Relaxed structures from a DFT study of these cases:
- In in place of one Si atom 0.6 Å below the Ni-terminated δ-Ni2Si(100) surface; axes b < a < c
- In in place of one Si atom 3.1 Å below the Ni-terminated δ-Ni2Si(100) surface; axes b < a < c
- In in place of one Si atom 3.5 Å below the Ni-terminated δ-Ni2Si(100) surface; axes b < a < c

They can include metastable forms, forms that only their symmetry keeps from distorting, and reference structures, such as a clean host or a free molecule. Many lattices were held, and may come from another functional. Learned potentials proposed many of the starting structures, and made any amorphous part.

A slab (1 In, 40 Ni and 19 Si atoms), relaxed in rev-vdW-DF2 with the first 24 atoms held:
60
Lattice="7.9554 0 0 -3.4654 6.5672 0 0 0 25.6" pbc="T T F"
Ni 0.833 1.489 5.5
Ni -0.9 4.773 5.5
Ni 3.056 2.662 6.145
Ni 1.323 5.945 6.145
Si 6.811 0.446 6.372
Si 5.078 3.729 6.372
Si 2.833 0.446 6.732
Si 1.101 3.729 6.732
Ni -0.922 2.662 6.958
Ni -2.655 5.945 6.958
Ni 4.811 1.489 7.603
Ni 3.078 4.773 7.603
Ni 1.412 1.794 8.006
Ni -0.321 5.078 8.006
Ni 7.145 0.622 8.652
Ni 5.412 3.905 8.652
Si 3.39 2.838 8.878
Si 1.657 6.122 8.878
Si -0.588 2.838 9.238
Si -2.321 6.122 9.238
Ni 3.167 0.622 9.464
Ni 1.434 3.905 9.464
Ni 5.39 1.794 10.109
Ni 3.657 5.078 10.109
Ni 0.815 1.479 10.532
Ni -0.916 4.764 10.521
Ni 1.319 5.944 11.12
Ni 3.051 2.66 11.152
Si 6.809 0.444 11.411
Si 5.077 3.728 11.399
Si 2.824 0.445 11.752
Si 1.094 3.723 11.753
Ni -0.92 2.665 12.037
Ni -2.651 5.945 12.037
Ni 4.808 1.454 12.586
Ni 3.048 4.79 12.586
Ni 1.354 1.764 13.03
Ni -0.32 5.079 12.983
Ni 7.105 0.6 13.682
Ni 5.426 3.911 13.656
Si 3.396 2.84 13.842
Si 1.644 6.114 13.992
Ni 3.11 0.609 14.419
Si -0.659 2.777 14.368
Ni 1.392 3.865 14.419
Si -2.411 6.096 14.368
Ni 5.277 1.789 15.073
Ni 3.59 4.985 15.073
Ni -0.746 4.852 15.444
Ni 0.803 1.471 15.619
Ni 2.911 2.584 16.039
Ni 1.327 5.946 16.219
Ni -1.035 2.802 16.717
Si 4.856 3.61 16.687
Ni -2.6 5.77 16.717
Si 2.782 0.394 16.764
Si 1.029 3.713 16.763
Ni 4.591 1.525 17.482
Ni 2.984 4.568 17.482
In 6.887 0.483 17.661

A slab (1 In, 40 Ni and 19 Si atoms), relaxed in rev-vdW-DF2 with the first 24 atoms held:
60
Lattice="7.9554 0 0 -3.4654 6.5672 0 0 0 25.6" pbc="T T F"
Ni 0.833 1.489 5.5
Ni -0.9 4.773 5.5
Ni 3.056 2.662 6.145
Ni 1.323 5.945 6.145
Si 6.811 0.446 6.372
Si 5.078 3.729 6.372
Si 2.833 0.446 6.732
Si 1.101 3.729 6.732
Ni -0.922 2.662 6.958
Ni -2.655 5.945 6.958
Ni 4.811 1.489 7.603
Ni 3.078 4.773 7.603
Ni 1.412 1.794 8.006
Ni -0.321 5.078 8.006
Ni 7.145 0.622 8.652
Ni 5.412 3.905 8.652
Si 3.39 2.838 8.878
Si 1.657 6.122 8.878
Si -0.588 2.838 9.238
Si -2.321 6.122 9.238
Ni 3.167 0.622 9.464
Ni 1.434 3.905 9.464
Ni 5.39 1.794 10.109
Ni 3.657 5.078 10.109
Ni 0.864 1.523 10.514
Ni -0.854 4.779 10.514
Ni 3.086 2.673 11.148
Ni 1.35 5.963 11.148
Si 6.836 0.474 11.346
Si 5.115 3.733 11.346
Si 1.139 3.749 11.742
Si 2.853 0.455 11.789
Ni -2.636 5.955 11.854
Ni -0.874 2.687 11.991
Ni 4.813 1.489 12.599
Ni 3.105 4.787 12.624
Ni 1.441 1.861 13.049
Ni -0.249 5.064 13.049
Ni 7.056 0.71 13.578
Ni 5.435 3.781 13.577
Si 3.414 2.88 13.958
Si 1.706 6.119 13.959
Si -0.583 2.84 14.371
In -2.339 6.111 14.377
Ni 3.303 0.693 14.515
Ni 1.413 3.894 14.552
Ni 5.441 1.822 15.173
Ni 3.538 5.015 15.165
Ni 0.89 1.625 15.803
Ni -0.755 4.741 15.804
Ni 3.078 2.672 16.196
Ni 1.344 5.957 16.197
Si 2.843 0.45 16.816
Si 6.766 0.417 16.894
Si 1.132 3.744 16.902
Si 5.03 3.708 16.894
Ni -0.935 2.654 16.966
Ni -2.651 5.947 16.977
Ni 4.788 1.476 17.52
Ni 3.074 4.769 17.543

A slab (1 In, 40 Ni and 19 Si atoms), relaxed in rev-vdW-DF2 with the first 24 atoms held:
60
Lattice="7.9554 0 0 -3.4654 6.5672 0 0 0 25.6" pbc="T T F"
Ni 0.833 1.489 5.5
Ni -0.9 4.773 5.5
Ni 3.056 2.662 6.145
Ni 1.323 5.945 6.145
Si 6.811 0.446 6.372
Si 5.078 3.729 6.372
Si 2.833 0.446 6.732
Si 1.101 3.729 6.732
Ni -0.922 2.662 6.958
Ni -2.655 5.945 6.958
Ni 4.811 1.489 7.603
Ni 3.078 4.773 7.603
Ni 1.412 1.794 8.006
Ni -0.321 5.078 8.006
Ni 7.145 0.622 8.652
Ni 5.412 3.905 8.652
Si 3.39 2.838 8.878
Si 1.657 6.122 8.878
Si -0.588 2.838 9.238
Si -2.321 6.122 9.238
Ni 3.167 0.622 9.464
Ni 1.434 3.905 9.464
Ni 5.39 1.794 10.109
Ni 3.657 5.078 10.109
Ni 0.798 1.47 10.534
Ni -0.91 4.767 10.534
Ni 3.021 2.644 11.087
Ni 1.325 5.946 11.149
Si 5.078 3.729 11.382
Si 6.795 0.438 11.46
Si 2.833 0.433 11.767
Si 1.09 3.737 11.768
Ni -0.912 2.662 12.042
Ni -2.649 5.954 12.042
Ni 4.732 1.621 12.56
Ni 3.142 4.635 12.56
Ni 1.443 1.811 13.028
Ni -0.441 5.015 13.044
Ni 5.39 3.896 13.648
Ni 7.268 0.689 13.696
Si 3.385 2.837 14.041
In 1.645 6.116 13.963
Si -0.679 2.829 14.394
Si -2.381 6.056 14.393
Ni 2.995 0.654 14.639
Ni 1.362 3.748 14.637
Ni 5.302 1.889 15.166
Ni 3.686 4.957 15.166
Ni 0.815 1.482 15.684
Ni -0.889 4.781 15.652
Ni 2.977 2.624 16.277
Ni 1.17 5.87 16.4
Si 6.666 0.372 16.863
Ni -0.987 2.632 16.856
Si 4.958 3.67 16.943
Ni -2.718 5.914 16.856
Si 2.75 0.446 16.959
Si 1.05 3.667 16.957
Ni 4.743 1.461 17.549
Ni 3.013 4.739 17.548
